Relaxed surfaces of Ti5Si2Sb (I4/mcm)

Miller indices refer to the conventional cell with roughly a = 6.6 Å, c = 12.1 Å. A slab's termination, or an adsorbate's site, needn't be the most stable one. Unless it was free, the lattice is the bulk crystal's, which may come from another functional.

A (001) slab (4 Sb, 8 Si and 20 Ti atoms), relaxed in r2SCAN:
32
Lattice="6.6071 0 0 0 6.6071 0 0 0 26.7607" pbc="T T F"
Sb 0 0 7.417
Ti 2.184 1.149 8.744
Ti 5.458 2.184 8.744
Ti 1.149 4.424 8.744
Ti 4.424 5.458 8.744
Ti 0 0 10.378
Si 4.153 0.851 10.387
Si 0.851 2.454 10.387
Ti 3.304 3.304 10.355
Si 5.756 4.153 10.387
Si 2.454 5.756 10.387
Ti 2.203 1.089 12.077
Ti 5.518 2.203 12.077
Ti 1.089 4.404 12.077
Ti 4.404 5.518 12.077
Sb 0 0 13.4
Sb 3.304 3.304 13.361
Ti 4.393 1.101 14.683
Ti 1.101 2.215 14.683
Ti 5.506 4.393 14.683
Ti 2.215 5.506 14.683
Ti 0 0 16.406
Si 2.453 0.849 16.374
Si 5.758 2.453 16.374
Ti 3.304 3.304 16.383
Si 0.849 4.155 16.374
Si 4.155 5.758 16.374
Ti 4.453 1.12 18.017
Ti 1.12 2.155 18.017
Ti 5.487 4.453 18.017
Ti 2.155 5.487 18.017
Sb 3.304 3.304 19.344

A (001) slab (4 Sb, 8 Si and 20 Ti atoms), relaxed in r2SCAN with the first 16 atoms held:
32
Lattice="6.6071 0 0 0 6.6071 0 0 0 25.4541" pbc="T T F"
Ti 0 0 10.365
Si 2.436 0.868 10.365
Si 5.739 2.436 10.365
Ti 3.304 3.304 10.365
Si 0.868 4.171 10.365
Si 4.171 5.739 10.365
Ti 4.388 1.085 12.074
Ti 1.085 2.219 12.074
Ti 5.522 4.388 12.074
Ti 2.219 5.522 12.074
Sb 0 0 13.38
Sb 3.304 3.304 13.38
Ti 2.219 1.085 14.687
Ti 5.522 2.219 14.687
Ti 1.085 4.388 14.687
Ti 4.388 5.522 14.687
Sb 0 0 7.379
Sb 3.304 3.304 7.379
Ti 4.437 1.133 8.684
Ti 1.133 2.17 8.684
Ti 5.474 4.437 8.684
Ti 2.17 5.474 8.684
Ti 0 0 16.412
Si 4.155 0.852 16.377
Si 0.852 2.452 16.377
Ti 3.304 3.304 16.412
Si 5.755 4.155 16.377
Si 2.452 5.755 16.377
Ti 2.178 1.125 18.012
Ti 5.482 2.178 18.012
Ti 1.125 4.429 18.012
Ti 4.429 5.482 18.012

A (114) slab (10 Sb, 20 Si and 50 Ti atoms), relaxed in r2SCAN with the first 32 atoms held:
80
Lattice="9.3438 0 0 4.6719 11.1208 0 0 0 27.7047" pbc="T T F"
Ti 5.474 3.651 11.585
Ti 8.542 3.651 11.585
Sb 4.672 0.98 11.754
Sb 9.344 0.98 11.754
Ti 4.672 6.54 11.754
Ti 9.344 6.54 11.754
Ti 10.146 9.429 11.923
Ti 13.214 9.429 11.923
Ti 2.336 2.362 12.417
Si 7.008 5.609 12.355
Ti 7.008 8.14 12.755
Si 3.563 4.577 13.021
Si 10.452 4.577 13.021
Ti 7.008 1.014 13.287
Ti 11.68 6.793 13.624
Si 7.008 3.546 13.686
Ti 5.474 10.846 14.118
Ti 8.542 10.846 14.118
Ti 4.672 2.615 14.287
Ti 9.344 2.615 14.287
Sb 4.672 8.175 14.287
Sb 9.344 8.175 14.287
Ti 5.474 5.504 14.456
Ti 8.542 5.504 14.456
Si 2.336 1.683 14.888
Ti 11.68 9.557 14.95
Ti 2.336 4.215 15.288
Si 5.78 0.652 15.554
Si 8.235 0.652 15.554
Ti 7.008 8.21 15.82
Ti 7.008 2.867 16.158
Si 7.008 10.741 16.22
Ti 11.68 10.103 7.56
Si 5.826 1.295 7.959
Si 8.189 1.295 7.959
Ti 7.008 9.103 8.34
Si 2.336 0.479 8.639
Ti 7.008 3.403 8.894
Sb 4.691 5.009 9.145
Sb 9.325 5.009 9.145
Ti 3.913 7.731 9.099
Ti 10.102 7.731 9.099
Ti 4.683 10.481 9.201
Ti 9.333 10.481 9.201
Ti 3.965 2.286 9.416
Ti 10.051 2.286 9.416
Si 11.68 9.587 9.907
Ti 7.008 6.319 9.982
Ti 7.008 1 10.298
Si 5.801 8.543 10.512
Si 8.215 8.543 10.512
Ti 2.336 4.879 10.698
Si 11.68 7.457 11.138
Ti 7.008 10.711 11.117
Ti 3.808 6.903 16.689
Ti 10.208 6.903 16.689
Sb 4.672 4.268 16.794
Sb 9.344 4.268 16.794
Ti 4.681 9.795 16.852
Ti 9.335 9.795 16.852
Ti 0.753 1.589 16.961
Ti 3.919 1.589 16.961
Si 11.68 8.886 17.456
Ti 7.008 5.535 17.566
Ti 7.008 0.34 17.872
Si 5.796 7.752 18.012
Si 8.22 7.752 18.012
Ti 2.336 4.388 18.241
Ti 7.008 9.984 18.607
Ti 5.709 2.929 18.941
Ti 8.307 2.929 18.941
Si 11.68 6.821 18.998
Ti 4.73 5.843 19.337
Ti 9.285 5.843 19.337
Sb 4.625 0.322 19.396
Sb 9.391 0.322 19.396
Ti 4.024 8.764 19.391
Ti 9.992 8.764 19.391
Si 7.008 4.761 20.114
Ti 7.008 7.251 20.165

A (105) slab (10 Sb, 20 Si and 50 Ti atoms), relaxed in r2SCAN with the first 33 atoms held:
80
Lattice="6.6071 0 0 -3.3035 17.5841 0 0 0 27.3624" pbc="T T F"
Sb 0 11.377 11.415
Si 5.739 1.848 11.684
Ti -1.085 6.806 11.693
Ti 1.085 13.909 11.882
Ti 3.304 1.033 11.982
Ti 2.219 5.741 12.082
Si 0.868 0.218 12.279
Ti -2.219 12.844 12.271
Sb 3.304 8.273 12.548
Ti 4.388 3.703 12.826
Si 0.868 16.329 12.817
Ti 2.219 10.806 13.015
Ti 3.304 15.514 13.115
Ti 1.085 2.638 13.215
Ti -1.085 9.74 13.404
Si -0.868 14.699 13.412
Sb 0 5.17 13.681
Ti 5.522 0.6 13.959
Si 2.436 13.226 13.95
Ti 1.085 7.703 14.148
Ti 0 12.411 14.248
Ti -1.085 17.119 14.348
Ti 4.388 6.637 14.537
Si 4.171 11.595 14.545
Sb 3.304 2.067 14.814
Si 0.868 10.123 15.083
Ti 1.085 15.081 15.092
Ti 2.219 4.599 15.28
Ti 3.304 9.307 15.381
Ti -2.219 14.015 15.481
Ti 5.522 3.534 15.669
Si -0.868 8.492 15.678
Sb 3.304 16.548 15.947
Ti 4.55 8.545 7.533
Ti 0.989 7.715 7.88
Sb -0.03 3.234 8.035
Si 4.179 11.097 8.177
Ti 5.495 5.779 8.556
Ti -0.015 10.334 8.571
Si 2.46 9.572 8.765
Ti 2.14 4.704 8.941
Sb 3.265 0.031 9.172
Ti -1.323 12.816 9.519
Si -0.847 8.138 9.573
Ti 4.437 2.5 9.657
Ti 3.302 7.273 9.696
Ti 1.109 1.581 10.007
Ti 2.372 11.854 9.974
Si 0.854 6.492 10.08
Sb 3.233 14.523 10.214
Si 4.157 4.96 10.542
Ti 4.345 9.993 10.586
Ti 2.137 17.014 10.794
Ti 0.008 4.165 10.86
Ti 1.157 8.916 10.927
Si 2.454 3.354 11.149
Ti -1.14 15.98 11.138
Si 2.457 6.979 16.213
Ti 2.169 11.939 16.231
Ti 1.16 1.423 16.433
Ti 0.006 6.187 16.524
Ti -1.162 10.911 16.567
Ti 4.342 0.352 16.786
Si 4.152 5.386 16.845
Sb -0.07 13.405 17.153
Si 0.855 3.845 17.26
Ti 1.112 8.758 17.298
Ti -0.938 16.084 17.412
Ti 3.308 3.086 17.665
Ti 4.447 7.813 17.665
Si 5.767 2.205 17.779
Ti 1.964 15.134 17.851
Sb 3.275 10.265 18.206
Ti 2.068 5.644 18.403
Si 2.461 0.801 18.607
Ti 6.589 0.016 18.794
Ti 5.552 4.557 18.807
Si 0.872 16.853 19.201
Ti 0.974 2.689 19.493
Ti 4.564 1.831 19.823

A (103) slab (8 Sb, 16 Si and 40 Ti atoms), relaxed in r2SCAN with the first 25 atoms held:
64
Lattice="6.6071 0 0 -3.3035 11.6011 0 0 0 28.5121" pbc="T T F"
Ti 0 6.269 11.68
Ti -1.085 9.053 11.986
Si 2.436 5.528 12.131
Ti 5.522 1.632 12.502
Sb 3.304 10.659 12.539
Ti 2.219 8.084 12.576
Si -0.868 4.189 12.946
Ti 2.219 0.663 13.091
Ti 3.304 3.447 13.397
Ti 4.388 6.231 13.704
Si 0.868 2.706 13.849
Ti 1.085 10.411 14.219
Ti 1.085 5.262 14.293
Sb 0 7.837 14.256
Si 4.171 1.366 14.664
Ti -2.219 9.442 14.808
Ti 0 0.625 15.115
Ti 5.522 3.409 15.421
Si -0.868 11.485 15.566
Ti 2.219 7.589 15.936
Ti 2.219 2.44 16.01
Sb 3.304 5.014 15.973
Si 2.436 10.145 16.381
Ti -1.085 6.62 16.526
Ti 0 9.404 16.832
Sb 3.249 7.596 7.386
Ti -2.071 10.038 7.521
Si 0.889 1.031 7.703
Ti 1.065 9.236 8.043
Ti 3.298 0.325 8.23
Si 2.471 11.249 8.588
Ti 1.993 2.976 8.701
Sb -0.095 4.786 9.024
Ti -1.158 7.388 9.123
Ti 5.729 2.11 9.37
Si -0.831 9.921 9.608
Ti 2.142 6.369 9.652
Ti 3.307 9.13 9.955
Ti 1.073 0.346 10.273
Si 0.859 8.388 10.444
Sb 3.341 1.87 10.817
Ti 4.4 4.438 10.83
Ti 1.165 10.943 10.815
Si 4.142 7.007 11.233
Ti 1.072 3.462 11.319
Ti 4.371 0.604 17.2
Si -2.464 8.664 17.288
Sb 0.035 2.191 17.698
Ti 1.152 4.719 17.683
Ti -2.206 11.226 17.694
Si 0.853 7.274 18.052
Ti 4.353 3.703 18.24
Ti 3.299 6.561 18.571
Ti 2.128 9.279 18.813
Si -0.851 5.735 18.86
Ti 2.398 1.987 19.199
Ti -1.132 8.234 19.396
Sb -0.095 10.875 19.522
Ti 5.242 1.167 19.81
Si 2.455 4.484 19.927
Ti -0.023 3.781 20.28
Ti 0.976 6.476 20.444
Si 4.173 3.112 20.826
Ti 4.539 5.734 20.939
